Relaxed crystal structures

NaLi3Sn2 (P63/mmc), relaxed in r2SCAN:
{"group": "P6_3/mmc", "cell": {"a": 4.9, "c": 12.76}, "sites": [["Li", "2b", 0, 0, 0.25], ["Li", "4f", "2/3", "1/3", 0.1066], ["Na", "2a", 0, 0, 0], ["Sn", "4f", "1/3", "2/3", 0.1412]]}

NaLi3Ge2 (P63/mmc), relaxed in r2SCAN:
{"group": "P6_3/mmc", "cell": {"a": 4.518, "c": 12.798}, "sites": [["Li", "2b", 0, 0, 0.25], ["Li", "4f", "2/3", "1/3", 0.1342], ["Na", "2a", 0, 0, 0], ["Ge", "4f", "1/3", "2/3", 0.1558]]}

NaLi3Bi2 (P63/mmc), relaxed in r2SCAN:
{"group": "P6_3/mmc", "cell": {"a": 4.944, "c": 13.222}, "sites": [["Na", "2b", 0, 0, 0.25], ["Li", "4f", "2/3", "1/3", 0.1037], ["Li", "2a", 0, 0, 0], ["Bi", "4f", "1/3", "2/3", 0.127]]}

KLi3Bi2 (P63/mmc), relaxed in r2SCAN:
{"group": "P6_3/mmc", "cell": {"a": 4.947, "c": 15.561}, "sites": [["Li", "2b", 0, 0, 0.25], ["Li", "4f", "2/3", "1/3", 0.1488], ["K", "2a", 0, 0, 0], ["Bi", "4f", "1/3", "2/3", 0.1497]]}

NaLi3Ge2 (Pnma), relaxed in r2SCAN:
{"group": "Pnma", "cell": {"a": 12.665, "b": 4.425, "c": 7.733}, "sites": [["Na", "4c", 0.0046, 0.25, 0.8269], ["Li", "4c", 0.0649, 0.25, 0.4257], ["Li", "4c", 0.2521, 0.25, 0.7732], ["Li", "4c", 0.2814, 0.25, 0.4359], ["Ge", "4c", 0.1652, 0.25, 0.1167], ["Ge", "4c", 0.3531, 0.25, 0.0956]]}

CsLi3Bi2 (P63/mmc), relaxed in BEEF-vdW:
{"group": "P6_3/mmc", "cell": {"a": 4.977, "c": 17.949}, "sites": [["Li", "2b", 0, 0, 0.25], ["Li", "4f", "2/3", "1/3", 0.165], ["Cs", "2a", 0, 0, 0], ["Bi", "4f", "1/3", "2/3", 0.1615]]}

NaLi3Pb2 (Pnma), relaxed in r2SCAN:
{"group": "Pnma", "cell": {"a": 13.907, "b": 4.753, "c": 8.369}, "sites": [["Na", "4c", 0.0071, 0.25, 0.8172], ["Li", "4c", 0.0681, 0.25, 0.4335], ["Li", "4c", 0.2518, 0.25, 0.7759], ["Li", "4c", 0.2789, 0.25, 0.4416], ["Pb", "4c", 0.1519, 0.25, 0.1184], ["Pb", "4c", 0.3611, 0.25, 0.1039]]}
